Relaxed structures from a DFT study of Al on C's site in SiC (P63mc)

They can include metastable forms and reference structures, such as a clean host or a free molecule. Learned potentials proposed many of the starting structures, and made any amorphous part.

A periodic cell (48 C and 48 Si atoms), relaxed in r2SCAN:
96
Lattice="0 0 10.0772 9.2335 5.3309 0 0 10.6619 0" pbc="T T T"
Si 0 0 0
Si 1.539 2.666 0
Si 4.617 2.666 0
Si 0 5.331 0
Si 3.078 5.331 0
Si 6.156 5.331 0
Si 1.539 7.996 0
Si 4.617 7.996 0
Si 7.694 7.996 0
Si 3.078 10.662 0
Si 6.156 10.662 0
Si 7.694 13.327 0
C 0 0 1.889
C 1.539 2.666 1.889
C 4.617 2.666 1.889
C 0 5.331 1.889
C 3.078 5.331 1.889
C 6.156 5.331 1.889
C 1.539 7.996 1.889
C 4.617 7.996 1.889
C 7.694 7.996 1.889
C 3.078 10.662 1.889
C 6.156 10.662 1.889
C 7.694 13.327 1.889
Si 0 1.777 2.52
Si 3.078 1.777 2.52
Si 1.539 4.442 2.52
Si 4.617 4.443 2.52
Si 7.694 4.442 2.52
Si 0 7.108 2.52
Si 3.078 7.108 2.52
Si 6.156 7.108 2.52
Si 1.539 9.773 2.52
Si 4.617 9.773 2.52
Si 7.694 9.773 2.52
Si 6.156 12.439 2.52
C 0 1.777 4.415
C 3.078 1.777 4.415
C 1.539 4.442 4.415
C 4.617 4.443 4.415
C 7.694 4.442 4.415
C 0 7.108 4.415
C 3.078 7.108 4.415
C 6.156 7.108 4.415
C 1.539 9.773 4.415
C 4.617 9.773 4.415
C 7.694 9.773 4.415
C 6.156 12.439 4.415
Si 0 0 5.038
Si 1.539 2.666 5.038
Si 4.617 2.666 5.038
Si 0 5.331 5.038
Si 3.078 5.331 5.038
Si 6.156 5.331 5.038
Si 1.539 7.996 5.038
Si 4.617 7.996 5.038
Si 7.694 7.996 5.038
Si 3.078 10.662 5.038
Si 6.156 10.662 5.038
Si 7.694 13.327 5.038
C 0 0 6.927
C 1.539 2.666 6.927
C 4.617 2.666 6.927
C 0 5.331 6.927
C 3.078 5.331 6.927
C 6.156 5.331 6.927
C 1.539 7.996 6.927
C 4.617 7.996 6.927
C 7.694 7.996 6.927
C 3.078 10.662 6.927
C 6.156 10.662 6.927
C 7.694 13.327 6.927
Si 1.539 0.888 7.558
Si 0 3.554 7.558
Si 3.078 3.554 7.558
Si 6.156 3.554 7.558
Si 1.539 6.219 7.558
Si 4.617 6.219 7.558
Si 7.694 6.219 7.558
Si 0 8.885 7.558
Si 3.078 8.885 7.558
Si 6.156 8.885 7.558
Si 4.617 11.55 7.558
Si 7.694 11.55 7.558
C 1.539 0.888 9.453
C 0 3.554 9.453
C 3.078 3.554 9.453
C 6.156 3.554 9.453
C 1.539 6.219 9.453
C 4.617 6.219 9.453
C 7.694 6.219 9.453
C 0 8.885 9.453
C 3.078 8.885 9.453
C 6.156 8.885 9.453
C 4.617 11.55 9.453
C 7.694 11.55 9.453

A periodic cell (1 Al, 47 C and 48 Si atoms, charge -1), relaxed in r2SCAN:
96
Lattice="0 0 10.0772 9.2335 5.3309 0 0 10.6619 0" pbc="T T T"
Si 1.543 2.665 -0.001
Si 4.617 2.666 0.008
Si 0 5.33 0.008
Si 3.077 5.33 0.006
Si 6.154 5.335 -0.001
Si 4.615 7.997 0.008
Si 3.08 10.665 -0.001
Si 6.155 10.662 0.006
C 1.586 2.745 1.887
C 4.609 2.661 1.892
C -0.001 5.338 1.893
C 3.077 5.329 1.883
C 6.059 5.334 1.887
Al 9.231 5.331 1.871
C 1.587 7.909 1.886
C 4.622 7.993 1.893
C 7.641 8.082 1.887
C 3.171 10.662 1.887
C 6.154 10.663 1.883
C 7.649 13.244 1.887
Si 3.07 1.773 2.523
Si 4.569 4.435 2.514
Si 1.554 4.481 2.514
Si 3.105 7.071 2.513
Si 6.158 7.105 2.523
Si 4.658 9.767 2.514
Si 7.676 9.817 2.513
Si 6.127 12.402 2.513
Si 9.232 12.444 2.523
Si 7.471 4.315 2.605
Si 9.227 7.362 2.605
Si 1.755 9.643 2.605
C 3.068 1.771 4.422
C 4.6 4.435 4.41
C 1.54 4.46 4.411
C -0.001 7.119 4.421
C 3.091 7.097 4.411
C 6.164 7.103 4.421
C 4.632 9.766 4.411
C 7.691 9.791 4.411
C 6.141 12.428 4.41
C 7.641 4.412 4.485
C 9.232 7.169 4.486
C 1.59 9.743 4.486
Si 0 0 4.993
Si 4.61 2.661 5.037
Si 0 5.339 5.037
Si 3.078 5.331 5.044
Si 4.624 7.992 5.038
Si 6.155 10.662 5.044
Si 1.542 2.692 5.056
Si 6.13 5.321 5.055
Si 1.56 7.98 5.056
Si 7.69 8.024 5.056
Si 3.102 10.652 5.056
Si 7.673 13.311 5.055
C 1.549 2.688 6.924
C 4.617 2.666 6.928
C 0 5.331 6.928
C 3.078 5.33 6.931
C 6.13 5.33 6.924
C 9.232 5.331 6.905
C 1.553 7.975 6.923
C 4.617 7.996 6.928
C 7.683 8.02 6.923
C 3.102 10.66 6.924
C 6.156 10.663 6.931
C 7.681 13.306 6.923
Si 1.567 0.905 7.51
Si 7.666 6.237 7.509
Si 0.001 8.852 7.509
Si 0.001 3.555 7.558
Si 3.085 3.558 7.568
Si 6.156 3.554 7.559
Si 1.54 6.212 7.567
Si 4.61 6.223 7.567
Si 3.079 8.885 7.558
Si 6.149 8.89 7.567
Si 7.696 11.543 7.567
Si 4.624 11.554 7.568
C 1.59 0.918 9.368
C 7.645 6.25 9.367
C 0.002 8.827 9.367
C 0.001 3.553 9.455
C 3.087 3.559 9.455
C 6.159 3.556 9.455
C 1.54 6.21 9.454
C 4.609 6.224 9.454
C 3.077 8.886 9.454
C 6.148 8.891 9.454
C 7.695 11.541 9.455
C 4.626 11.555 9.455
Si 9.232 5.331 9.797
Si 1.537 7.992 10.076
Si 7.69 7.998 10.076
Si 7.697 13.324 10.076

A periodic cell (1 Al, 47 C and 48 Si atoms, charge +1, atomic moments summing to 1 μB), relaxed in r2SCAN:
96
Lattice="0 0 10.0772 9.2335 5.3309 0 0 10.6619 0" pbc="T T T"
Si 4.615 2.665 0.007
Si 0 5.336 0.006
Si 3.078 5.336 0.001
Si 6.137 5.323 0.003
Si 4.621 7.994 0.006
Si 6.158 10.659 0.001
Si 7.678 13.314 0.003
Al 9.187 5.311 1.821
C 1.595 2.745 1.882
C 4.611 2.663 1.893
C 3.066 5.343 1.881
C 6.054 5.332 1.889
C 1.557 7.956 1.885
C 4.62 7.994 1.894
C 7.668 8.035 1.884
C 6.152 10.644 1.882
C 3.163 10.671 1.883
C 9.232 10.668 1.894
C 7.64 13.23 1.889
Si 3.086 1.785 2.53
Si 4.561 4.438 2.521
Si 1.553 4.495 2.521
Si 3.103 7.082 2.523
Si 6.15 7.096 2.531
Si 4.665 9.759 2.522
Si 7.684 9.807 2.522
Si 6.121 12.39 2.521
Si 9.218 12.438 2.531
Si 0.038 2.069 2.608
Si 1.808 9.653 2.615
Si 7.437 14.947 2.61
C 3.072 1.775 4.421
C 4.598 4.438 4.414
C 1.537 4.455 4.412
C 3.082 7.103 4.413
C 6.158 7.101 4.422
C 4.625 9.766 4.413
C 7.692 9.781 4.413
C 6.141 12.426 4.414
C 9.227 12.444 4.423
C 0.003 1.813 4.46
C 7.645 4.413 4.481
C 1.569 9.759 4.46
Si 4.615 2.665 5.044
Si 3.074 5.332 5.048
Si 9.22 5.326 5.014
Si 4.619 7.993 5.044
Si 6.155 10.66 5.048
Si 9.231 10.665 5.045
Si 1.555 2.689 5.055
Si 6.124 5.324 5.06
Si 1.545 7.973 5.053
Si 7.679 8.015 5.052
Si 3.106 10.666 5.055
Si 7.673 13.303 5.061
C 0 0.001 6.929
C 1.548 2.685 6.924
C 4.618 2.667 6.93
C 3.076 5.333 6.932
C 6.133 5.33 6.932
C 1.549 7.983 6.926
C 4.616 7.996 6.929
C 7.688 8.012 6.926
C 3.099 10.66 6.924
C 6.157 10.66 6.932
C 9.232 10.661 6.93
C 7.682 13.308 6.933
Si 1.581 0.913 7.502
Si 7.658 6.239 7.508
Si 9.232 14.174 7.508
Si 0.002 3.559 7.558
Si 3.089 3.562 7.564
Si 6.153 3.552 7.563
Si 1.539 6.21 7.564
Si 4.607 6.225 7.568
Si 3.084 8.884 7.557
Si 6.148 8.89 7.565
Si 7.694 11.539 7.568
Si 4.63 11.557 7.564
C 1.595 0.921 9.39
C 7.657 6.244 9.407
C 0.002 8.84 9.406
C 0.005 3.558 9.454
C 3.088 3.563 9.454
C 6.156 3.554 9.458
C 1.54 6.218 9.455
C 4.612 6.225 9.455
C 3.083 8.887 9.454
C 6.154 8.886 9.454
C 7.696 11.542 9.456
C 4.629 11.554 9.454
Si 0.018 0.011 9.647
Si 1.549 2.689 10.069
Si 1.553 7.99 10.07
Si 7.696 8.013 10.07
Si 3.101 10.659 10.068

A periodic cell (1 Al, 47 C and 48 Si atoms, charge +3), relaxed in r2SCAN:
96
Lattice="0 0 10.0772 9.2335 5.3309 0 0 10.6619 0" pbc="T T T"
Si 1.553 2.703 0.007
Si 0.001 5.342 0.018
Si 3.077 5.341 0.016
Si 6.114 5.297 0.034
Si 1.562 8.002 0.009
Si 4.626 7.99 0.017
Si 7.716 8.025 0.015
Si 6.16 10.65 0.016
Si 3.106 10.652 0.003
Si 4.611 13.321 0.021
Si 7.657 13.305 0.03
Al 8.941 5.37 1.225
C 1.6 2.736 1.895
C 6.055 5.324 1.914
C 3.052 5.365 1.897
C 1.498 8.033 1.897
C 4.613 7.993 1.901
C 7.705 7.955 1.902
C 6.141 10.614 1.896
C 3.105 10.679 1.894
C 9.229 10.66 1.902
C 7.63 13.216 1.91
C 4.613 13.322 1.903
Si 3.098 1.797 2.539
Si 4.559 4.437 2.545
Si 1.545 4.493 2.536
Si 3.087 7.117 2.542
Si 4.637 9.748 2.536
Si 7.7 9.779 2.545
Si 6.116 12.378 2.541
Si 9.2 12.428 2.544
Si 0.107 1.953 2.604
Si 6.138 7.084 2.55
Si 1.681 9.759 2.596
Si 7.498 14.949 2.583
C 3.079 1.779 4.427
C 4.601 4.438 4.434
C 1.538 4.454 4.422
C 3.076 7.113 4.425
C 6.155 7.1 4.437
C 4.619 9.764 4.42
C 7.696 9.768 4.43
C 6.142 12.422 4.43
C 9.225 12.437 4.431
C 0.015 1.782 4.462
C 1.537 9.783 4.45
C 7.674 15.087 4.472
Si 1.568 2.694 5.049
Si 9.22 5.326 5.029
Si 1.536 7.973 5.041
Si 7.68 8.004 5.049
Si 3.11 10.673 5.041
Si 0 5.328 5.055
Si 3.074 5.336 5.056
Si 6.128 5.327 5.055
Si 4.614 7.995 5.055
Si 6.154 10.653 5.055
Si 4.619 13.326 5.056
Si 7.676 13.295 5.053
C 1.557 2.706 6.922
C 0.003 5.329 6.941
C 3.081 5.338 6.94
C 6.135 5.324 6.948
C 1.556 7.981 6.928
C 4.62 7.996 6.941
C 7.695 8.008 6.943
C 3.117 10.654 6.917
C 6.162 10.652 6.94
C 4.621 13.327 6.943
C 7.673 13.299 6.938
C 0.011 10.661 7.053
Si 1.693 0.978 7.488
Si 7.592 6.273 7.518
Si 9.228 14.071 7.508
Si 0.009 3.567 7.573
Si 3.104 3.578 7.575
Si 1.546 6.201 7.575
Si 4.599 6.229 7.578
Si 3.092 8.881 7.568
Si 6.145 8.893 7.577
Si 7.693 11.521 7.578
Si 4.649 11.555 7.573
Si 6.148 14.205 7.58
Si 0.066 10.665 9.004
C 1.59 0.918 9.415
C 0.012 3.559 9.464
C 3.089 3.566 9.464
C 1.539 6.232 9.468
C 4.622 6.223 9.464
C 7.729 6.196 9.528
C 3.086 8.887 9.462
C 6.168 8.871 9.468
C 4.628 11.547 9.465
C 7.697 11.545 9.465
C 6.153 14.209 9.469
C 9.23 14.218 9.475

A periodic cell (1 Al, 47 C and 48 Si atoms, charge +3, atomic moments summing to 1 μB), relaxed in r2SCAN:
96
Lattice="0 0 10.0772 9.2335 5.3309 0 0 10.6619 0" pbc="T T T"
Si 1.535 2.697 0.018
Si 4.608 2.66 0.019
Si 0.001 5.34 0.018
Si 3.078 5.332 0.014
Si 6.131 5.309 0.017
Si 1.568 7.984 0.015
Si 4.625 7.992 0.018
Si 7.7 8.028 0.018
Si 3.104 10.643 0.017
Si 6.157 10.66 0.015
Si 7.665 13.315 0.015
Al 9.218 5.349 1.258
C 1.565 2.702 1.905
C 4.613 2.664 1.903
C 3.074 5.333 1.895
C 6.107 5.34 1.904
C 1.554 7.949 1.901
C 4.615 7.996 1.901
C 7.657 8.038 1.904
C 3.12 10.668 1.904
C 6.153 10.659 1.895
C 9.232 10.663 1.902
C 7.679 13.285 1.902
Si 3.086 1.783 2.545
Si 4.58 4.431 2.54
Si 1.545 4.48 2.537
Si 3.104 7.083 2.538
Si 6.14 7.115 2.545
Si 4.649 9.761 2.537
Si 7.684 9.812 2.54
Si 6.127 12.415 2.539
Si 9.232 12.425 2.543
Si 7.509 4.337 2.608
Si 9.226 7.324 2.606
Si 1.708 9.669 2.594
C 3.077 1.778 4.432
C 4.609 4.438 4.427
C 1.538 4.451 4.425
C 3.083 7.104 4.425
C 6.153 7.108 4.432
C 4.623 9.769 4.424
C 7.693 9.78 4.427
C 6.147 12.434 4.425
C 9.232 12.437 4.431
C -0.001 1.787 4.469
C 7.684 4.437 4.468
C 1.544 9.771 4.462
Si 0 0 5.033
Si 1.56 2.689 5.048
Si 1.546 7.969 5.045
Si 7.672 8.017 5.05
Si 3.107 10.669 5.045
Si 7.686 13.296 5.049
Si 4.618 2.666 5.056
Si 3.078 5.331 5.054
Si 6.125 5.34 5.051
Si 4.613 7.997 5.054
Si 6.155 10.661 5.055
Si 9.232 10.66 5.054
C 1.548 2.699 6.932
C 4.617 2.665 6.942
C 0.001 5.33 6.94
C 3.078 5.331 6.939
C 6.125 5.321 6.936
C 1.563 7.973 6.929
C 4.615 7.997 6.94
C 7.688 8.026 6.935
C 3.111 10.652 6.93
C 6.156 10.66 6.939
C 7.67 13.302 6.932
C 0.002 10.661 7.048
Si 1.669 0.963 7.502
Si 7.574 6.289 7.503
Si 0 8.736 7.5
Si 0.002 3.568 7.577
Si 3.098 3.572 7.578
Si 1.544 6.195 7.576
Si 4.594 6.229 7.578
Si 3.09 8.879 7.575
Si 6.137 8.899 7.578
Si 7.691 11.524 7.577
Si 4.642 11.557 7.577
Si 6.144 14.208 7.576
Si 0.009 10.657 9.007
C 1.549 0.894 9.47
C 0.002 3.559 9.467
C 3.079 3.554 9.467
C 1.54 6.221 9.465
C 4.621 6.22 9.466
C 7.699 6.217 9.483
C 0.001 8.875 9.465
C 3.083 8.883 9.466
C 6.159 8.882 9.466
C 4.618 11.549 9.466
C 7.697 11.551 9.466
C 6.152 14.212 9.467

A periodic cell (1 Al, 47 C and 48 Si atoms, atomic moments summing to 0.5 μB), relaxed in r2SCAN:
96
Lattice="0 0 10.0772 9.2335 5.3309 0 0 10.6619 0" pbc="T T T"
Si 4.617 2.667 0.005
Si -0.001 5.333 0.004
Si 3.076 5.336 0.001
Si 4.618 7.996 0.004
Si 6.156 10.658 0
Al 9.196 5.313 1.843
C 1.593 2.741 1.882
C 4.613 2.663 1.892
C 0 5.337 1.892
C 3.068 5.343 1.881
C 6.064 5.331 1.885
C 1.554 7.965 1.887
C 4.622 7.993 1.892
C 7.676 8.027 1.884
C 6.154 10.643 1.881
C 3.158 10.671 1.885
C 7.645 13.237 1.886
Si 3.084 1.782 2.527
Si 4.569 4.441 2.516
Si 1.553 4.489 2.516
Si 3.098 7.088 2.517
Si 6.156 7.094 2.528
Si 4.659 9.761 2.516
Si 7.687 9.8 2.516
Si 6.127 12.393 2.516
Si 9.221 12.443 2.528
Si 0.045 2.047 2.632
Si 1.786 9.672 2.645
Si 7.456 14.955 2.62
C 3.071 1.773 4.421
C 4.598 4.436 4.409
C 1.538 4.457 4.41
C 3.086 7.101 4.41
C 6.161 7.1 4.421
C 4.628 9.765 4.41
C 7.693 9.784 4.409
C 6.141 12.425 4.41
C 9.23 12.447 4.422
C 0.004 1.827 4.481
C 1.585 9.749 4.489
C 7.638 15.07 4.491
Si 4.613 2.663 5.041
Si -0.001 5.337 5.042
Si 3.076 5.332 5.045
Si 9.224 5.325 5.009
Si 4.622 7.992 5.042
Si 6.155 10.659 5.045
Si 1.553 2.692 5.062
Si 6.124 5.32 5.06
Si 1.553 7.973 5.061
Si 7.683 8.02 5.056
Si 3.108 10.661 5.064
Si 7.67 13.304 5.062
C 1.55 2.688 6.924
C 4.618 2.666 6.929
C 0 5.331 6.929
C 3.076 5.333 6.931
C 6.128 5.329 6.924
C 9.231 5.331 6.909
C 1.551 7.978 6.924
C 4.616 7.996 6.928
C 7.685 8.018 6.92
C 3.103 10.661 6.926
C 6.155 10.66 6.931
C 7.679 13.304 6.926
Si 1.57 0.907 7.506
Si 7.661 6.237 7.504
Si 9.231 14.181 7.508
Si 0.001 3.556 7.556
Si 3.088 3.561 7.566
Si 6.155 3.554 7.559
Si 1.538 6.213 7.567
Si 4.609 6.224 7.567
Si 3.08 8.885 7.558
Si 6.15 8.888 7.566
Si 7.694 11.54 7.568
Si 4.627 11.555 7.567
C 1.592 0.921 9.364
C 7.643 6.25 9.362
C 9.232 14.164 9.369
C 0.003 3.555 9.453
C 3.087 3.563 9.455
C 6.157 3.555 9.455
C 1.539 6.218 9.457
C 4.609 6.225 9.455
C 3.08 8.888 9.454
C 6.153 8.887 9.456
C 7.694 11.541 9.455
C 4.627 11.555 9.456
Si -0.001 0.01 9.764
Si 1.547 2.671 10.064
Si 6.151 5.332 10.07
Si 1.536 8.002 10.065
Si 7.696 7.994 10.063
Si 3.082 10.666 10.064
Si 7.692 13.322 10.072

A periodic cell (1 Al, 47 C and 48 Si atoms, charge +2, atomic moments summing to 0.5 μB), relaxed in r2SCAN:
96
Lattice="0 0 10.0772 9.2335 5.3309 0 0 10.6619 0" pbc="T T T"
Si 1.546 2.7 0.018
Si 0.001 5.338 0.021
Si 3.077 5.335 0.018
Si 6.124 5.306 0.035
Si 1.565 7.986 0.018
Si 4.624 7.991 0.02
Si 7.705 8.027 0.028
Si 3.109 10.649 0.014
Si 6.158 10.655 0.019
Si 4.612 13.322 0.021
Si 7.663 13.306 0.03
Al 9.111 5.336 1.364
C 1.59 2.738 1.901
C 4.611 2.663 1.902
C 3.062 5.347 1.897
C 6.056 5.33 1.913
C 1.543 7.97 1.902
C 4.614 7.994 1.902
C 7.671 8.027 1.909
C 6.144 10.64 1.897
C 3.139 10.672 1.898
C 9.228 10.662 1.904
C 7.639 13.231 1.909
Si 3.088 1.788 2.536
Si 4.562 4.437 2.538
Si 1.546 4.487 2.531
Si 3.094 7.095 2.533
Si 6.141 7.099 2.541
Si 4.646 9.757 2.531
Si 7.684 9.798 2.537
Si 6.118 12.391 2.535
Si 9.214 12.429 2.537
Si 0.046 1.963 2.575
Si 1.692 9.72 2.562
Si 7.508 14.98 2.565
C 3.076 1.778 4.427
C 4.601 4.437 4.429
C 1.536 4.453 4.422
C 3.079 7.106 4.423
C 6.154 7.103 4.433
C 1.544 9.773 4.446
C 4.621 9.765 4.421
C 7.693 9.777 4.428
C 6.142 12.427 4.427
C 9.227 12.438 4.429
C 0.004 1.79 4.458
C 7.67 15.089 4.465
Si 1.556 2.689 5.044
Si 6.129 5.328 5.048
Si 9.224 5.327 5.006
Si 1.541 7.976 5.038
Si 7.68 8.009 5.046
Si 3.103 10.667 5.038
Si 7.677 13.302 5.047
Si 4.616 2.664 5.052
Si 3.074 5.333 5.053
Si 4.614 7.995 5.051
Si 6.153 10.657 5.053
Si 9.231 10.661 5.052
C 1.553 2.698 6.925
C 0.001 5.328 6.94
C 3.079 5.333 6.939
C 6.131 5.325 6.941
C 1.555 7.978 6.927
C 4.616 7.995 6.939
C 7.689 8.014 6.938
C 3.111 10.655 6.921
C 6.157 10.655 6.938
C 4.619 13.326 6.94
C 7.674 13.301 6.934
C 0.005 10.661 7.058
Si 1.668 0.962 7.5
Si 7.592 6.275 7.517
Si 9.231 14.082 7.509
Si 0.005 3.564 7.573
Si 3.099 3.572 7.575
Si 1.544 6.199 7.574
Si 4.598 6.227 7.578
Si 3.088 8.88 7.569
Si 6.141 8.894 7.577
Si 7.691 11.524 7.577
Si 4.643 11.555 7.574
Si 6.148 14.208 7.577
Si 0.035 10.662 9.066
C 1.581 11.573 9.432
C 0.006 3.557 9.466
C 3.086 3.56 9.464
C 1.54 6.222 9.464
C 4.62 6.221 9.464
C 7.704 6.213 9.5
C 0.001 8.867 9.462
C 3.082 8.885 9.462
C 6.161 8.877 9.465
C 4.626 11.549 9.463
C 7.697 11.544 9.464
C 6.156 14.212 9.469

A periodic cell (1 Al, 47 C and 48 Si atoms, charge +2, atomic moments summing to 1.5 μB), relaxed in r2SCAN:
96
Lattice="0 0 10.0772 9.2335 5.3309 0 0 10.6619 0" pbc="T T T"
Si 4.612 2.663 0.003
Si -0.001 5.336 0.003
Si 4.62 7.994 0.003
Al 9.23 5.331 1.757
C 1.572 2.712 1.886
C 4.612 2.663 1.892
C 3.074 5.334 1.88
C 6.098 5.338 1.885
C 1.56 7.942 1.885
C 4.619 7.994 1.893
C 7.657 8.042 1.885
C 3.133 10.668 1.886
C 6.154 10.657 1.88
C 9.232 10.666 1.893
C 7.671 13.275 1.885
Si 3.083 1.781 2.539
Si 4.569 4.432 2.525
Si 1.551 4.488 2.525
Si 3.108 7.074 2.526
Si 6.146 7.112 2.538
Si 4.661 9.762 2.525
Si 7.68 9.818 2.526
Si 6.122 12.403 2.525
Si 9.232 12.429 2.538
Si 7.42 4.284 2.641
Si 9.231 7.421 2.64
Si 1.805 9.617 2.638
C 3.074 1.776 4.426
C 4.607 4.439 4.413
C 1.54 4.453 4.414
C 3.085 7.103 4.414
C 6.157 7.106 4.424
C 4.625 9.769 4.414
C 7.693 9.783 4.414
C 6.147 12.432 4.413
C 9.232 12.442 4.425
C -0.001 1.815 4.47
C 7.66 4.423 4.468
C 1.57 9.755 4.469
Si 0 0 5.025
Si 4.617 2.666 5.048
Si 0 5.331 5.049
Si 3.078 5.332 5.05
Si 4.617 7.996 5.049
Si 6.155 10.661 5.05
Si 1.56 2.691 5.061
Si 6.123 5.338 5.062
Si 1.549 7.966 5.061
Si 7.673 8.021 5.062
Si 3.11 10.668 5.06
Si 7.684 13.295 5.062
C 0 0 6.936
C 1.547 2.685 6.928
C 4.617 2.666 6.931
C 0 5.33 6.931
C 3.078 5.331 6.932
C 6.135 5.329 6.929
C 1.552 7.979 6.929
C 4.616 7.997 6.931
C 7.686 8.016 6.929
C 3.098 10.659 6.928
C 6.155 10.662 6.932
C 7.682 13.31 6.929
Si 1.584 0.914 7.501
Si 7.651 6.245 7.501
Si 0.001 8.834 7.501
Si 0.001 3.56 7.559
Si 3.089 3.562 7.566
Si 6.151 3.551 7.558
Si 1.541 6.206 7.565
Si 4.606 6.225 7.566
Si 3.084 8.882 7.559
Si 6.145 8.893 7.565
Si 7.694 11.537 7.566
Si 4.629 11.556 7.565
C 1.588 0.917 9.4
C 7.649 6.247 9.399
C 0.001 8.83 9.399
C 0 3.558 9.455
C 3.083 3.558 9.457
C 6.154 3.553 9.454
C 1.54 6.214 9.456
C 4.612 6.223 9.456
C 3.081 8.883 9.455
C 6.151 8.889 9.455
C 7.695 11.545 9.457
C 4.623 11.553 9.456
Si 0.001 -0.001 9.576
Si 1.54 2.687 10.066
Si 3.077 5.332 10.073
Si 6.136 5.322 10.064
Si 1.556 7.984 10.065
Si 7.692 8.018 10.065
Si 3.097 10.652 10.066
Si 6.155 10.661 10.073
Si 7.677 13.315 10.064

A periodic cell (1 Al, 47 C and 48 Si atoms, charge +5), relaxed in r2SCAN:
96
Lattice="0 0 10.0772 9.2335 5.3309 0 0 10.6619 0" pbc="T T T"
Si 4.613 2.666 0.006
Si 3.073 5.34 0.002
Si 4.622 7.976 0.006
Si 6.159 10.655 0.002
Si 9.215 10.68 0.006
Al 1.148 0.665 1.293
C 1.508 2.612 1.887
C 4.612 2.666 1.895
C 3.065 5.307 1.889
C 6.162 5.344 1.889
C 1.52 7.947 1.891
C 4.591 7.987 1.896
C 7.638 8.01 1.891
C 9.212 10.649 1.896
C 3.016 10.665 1.887
C 6.124 10.667 1.889
C 7.706 13.332 1.889
Si 4.598 4.43 2.545
Si 1.52 4.479 2.547
Si 3.089 7.062 2.545
Si 4.64 9.741 2.548
Si 7.66 9.81 2.545
Si 6.133 12.434 2.546
Si 3.132 1.81 2.602
Si 7.519 4.345 2.614
Si 6.12 7.112 2.551
Si 9.216 12.411 2.551
Si 9.113 7.382 2.725
Si 1.714 9.538 2.724
C 1.524 4.431 4.421
C 4.603 4.436 4.422
C 7.686 4.441 4.444
C 3.066 7.095 4.423
C 6.136 7.109 4.429
C 4.597 9.77 4.422
C 7.675 9.773 4.424
C 6.141 12.435 4.422
C 9.222 12.426 4.429
C 3.068 1.774 4.454
C 9.211 7.116 4.51
C 1.532 9.754 4.509
Si 1.552 2.685 5.08
Si 4.623 2.672 5.067
Si 3.069 5.322 5.055
Si 6.113 5.343 5.053
Si 9.21 5.319 5.082
Si 1.53 7.931 5.083
Si 4.595 7.989 5.059
Si 7.631 8.025 5.084
Si 3.099 10.666 5.08
Si 6.141 10.664 5.056
Si 9.215 10.651 5.059
Si 7.682 13.289 5.053
C 4.609 2.664 6.943
C 3.063 5.322 6.936
C 6.122 5.322 6.924
C 1.544 7.962 6.94
C 4.603 7.991 6.938
C 7.665 8.02 6.94
C 6.139 10.658 6.936
C 9.219 10.655 6.938
C 7.666 13.307 6.923
C 1.531 2.675 6.957
C 3.082 10.653 6.956
C 9.214 5.321 7.052
Si 1.593 0.92 7.498
Si 7.58 6.275 7.511
Si 9.223 14.089 7.51
Si 6.141 3.549 7.565
Si 3.089 3.565 7.563
Si 1.53 6.187 7.575
Si 4.588 6.217 7.566
Si 3.075 8.86 7.559
Si 6.122 8.897 7.575
Si 9.209 8.898 7.559
Si 7.677 11.531 7.567
Si 4.63 11.559 7.562
Si 9.149 5.285 9.248
C 7.64 6.245 9.426
C 9.226 14.16 9.425
C 1.545 0.891 9.47
C 3.086 3.562 9.46
C 6.148 3.552 9.46
C 1.531 6.212 9.469
C 4.611 6.211 9.463
C 3.076 8.857 9.454
C 6.144 8.884 9.468
C 9.208 8.9 9.453
C 4.628 11.557 9.459
C 7.682 11.554 9.464
Si 1.528 2.779 10.007
Si 3.172 10.598 10.007
Si 6.132 5.314 10.073
Si 1.543 7.978 10.07
Si 7.68 8.013 10.071
Si 7.666 13.32 10.073

A periodic cell (1 Al, 47 C and 48 Si atoms, charge +4, atomic moments summing to 0.5 μB), relaxed in r2SCAN:
96
Lattice="0 0 10.0772 9.2335 5.3309 0 0 10.6619 0" pbc="T T T"
Si 1.544 2.699 0.002
Si 0.004 5.342 0.015
Si 3.078 5.339 0.01
Si 6.12 5.299 0.011
Si 1.564 7.998 0.005
Si 4.626 7.993 0.015
Si 7.712 8.029 0.006
Si 3.101 10.647 -0.001
Si 6.159 10.653 0.01
Si 4.607 13.319 0.015
Si 7.66 13.309 0.013
Al 8.933 5.381 1.16
C 1.577 2.702 1.894
C 6.114 5.333 1.904
C 3.065 5.355 1.893
C 1.504 8.011 1.895
C 4.613 7.994 1.9
C 7.693 7.967 1.898
C 6.144 10.627 1.893
C 3.081 10.678 1.891
C 9.23 10.658 1.901
C 4.616 13.324 1.901
C 7.664 13.258 1.903
Si 3.093 1.79 2.546
Si 4.573 4.432 2.546
Si 1.545 4.486 2.537
Si 3.092 7.108 2.543
Si 4.633 9.752 2.538
Si 7.696 9.79 2.546
Si 6.118 12.392 2.543
Si 0.056 1.997 2.638
Si 6.137 7.103 2.555
Si 1.693 9.71 2.61
Si 9.217 12.42 2.55
Si 7.462 14.935 2.657
C 3.081 1.78 4.428
C 4.609 4.439 4.429
C 1.539 4.451 4.419
C 3.078 7.11 4.425
C 6.153 7.104 4.438
C 4.619 9.767 4.418
C 7.695 9.769 4.428
C 6.147 12.427 4.426
C 9.228 12.433 4.433
C 0.007 1.781 4.475
C 1.535 9.778 4.455
C 7.68 15.09 4.491
Si 9.23 5.328 5.047
Si 1.538 7.966 5.046
Si 3.111 10.674 5.042
Si 1.572 2.695 5.051
Si 0.001 5.324 5.057
Si 3.076 5.335 5.055
Si 6.121 5.339 5.066
Si 4.611 7.998 5.057
Si 7.671 8.01 5.058
Si 6.154 10.654 5.054
Si 4.621 13.327 5.058
Si 7.683 13.283 5.064
C 1.556 2.712 6.924
C 0.004 5.329 6.94
C 3.082 5.336 6.938
C 1.561 7.977 6.93
C 4.619 7.996 6.94
C 7.694 8.015 6.946
C 3.122 10.65 6.918
C 6.161 10.654 6.938
C 4.62 13.325 6.941
C 7.668 13.296 6.941
C 6.13 5.32 6.951
C 0.012 10.66 7.039
Si 1.698 0.981 7.482
Si 7.587 6.277 7.507
Si 9.229 14.062 7.499
Si 0.009 3.569 7.574
Si 3.106 3.578 7.577
Si 1.547 6.197 7.576
Si 4.596 6.231 7.579
Si 3.094 8.88 7.571
Si 6.141 8.895 7.578
Si 7.693 11.517 7.58
Si 4.649 11.555 7.574
Si 6.144 14.202 7.58
Si 0.068 10.66 8.967
C 1.579 0.913 9.427
C 0.009 3.562 9.464
C 3.084 3.562 9.467
C 1.54 6.231 9.467
C 4.625 6.223 9.467
C 7.736 6.194 9.52
C 3.086 8.885 9.463
C 6.165 8.874 9.467
C 4.623 11.546 9.466
C 7.699 11.548 9.468
C 6.151 14.207 9.468
C 9.23 14.224 9.479
